Relaxed structures: Fd-3m Ge(110) on Pnma Sb2S3(100)

2 cells of Ge(110) on 1 of Sb2S3(100), with [1-10] along [010]; the film is strained by −0.9% and −4.0% in the plane and +1.5% along its normal. The learned potential PET-MAD placed the film on the substrate, for up to three pairs of terminations. DFT then relaxed up to 6 Å on each side of the interface, with the rest of the substrate held and the rest of the film rigid, and the same atoms of each slab alone.

The strained slab of Fd-3m Ge(110) alone (Ge44H4), relaxed in r2SCAN+rVV10:
48
Lattice="3.8389 0 0 0 11.2201 0 0 0 35.84" pbc="T T F"
Ge 2.989 2.51 6.993
Ge 1.068 10.238 6.99
Ge 1.068 3.759 7.842
Ge 2.985 8.989 7.84
Ge 1.091 0.006 9.34
Ge 3.01 1.519 9.341
Ge 1.076 5.646 9.381
Ge 2.995 7.103 9.382
Ge 3.002 2.832 11.412
Ge 1.082 4.288 11.434
Ge 3.001 8.458 11.435
Ge 1.082 9.914 11.412
Ge 1.083 0.038 13.456
Ge 3.003 1.487 13.457
Ge 1.083 5.648 13.456
Ge 3.003 7.097 13.457
Ge 3.002 2.843 15.487
Ge 1.083 4.292 15.488
Ge 3.002 8.453 15.487
Ge 1.083 9.902 15.488
Ge 1.083 0.038 17.518
Ge 3.003 1.487 17.518
Ge 1.083 5.648 17.518
Ge 3.003 7.097 17.518
Ge 3.002 2.843 19.549
Ge 1.083 4.292 19.549
Ge 3.002 8.453 19.549
Ge 1.083 9.902 19.549
Ge 1.083 0.038 21.58
Ge 3.003 1.487 21.58
Ge 1.083 5.648 21.58
Ge 3.003 7.097 21.58
Ge 3.004 2.843 23.608
Ge 1.086 4.292 23.607
Ge 3.004 8.453 23.608
Ge 1.086 9.902 23.607
Ge 1.087 0.035 25.635
Ge 3.006 1.49 25.636
Ge 1.087 5.645 25.635
Ge 3.006 7.1 25.636
Ge 3.005 2.857 27.647
Ge 1.086 4.282 27.647
Ge 3.005 8.466 27.647
Ge 1.086 9.893 27.647
H 3.008 1.913 28.862
H 1.089 5.223 28.865
H 3.008 7.523 28.862
H 1.089 10.833 28.865
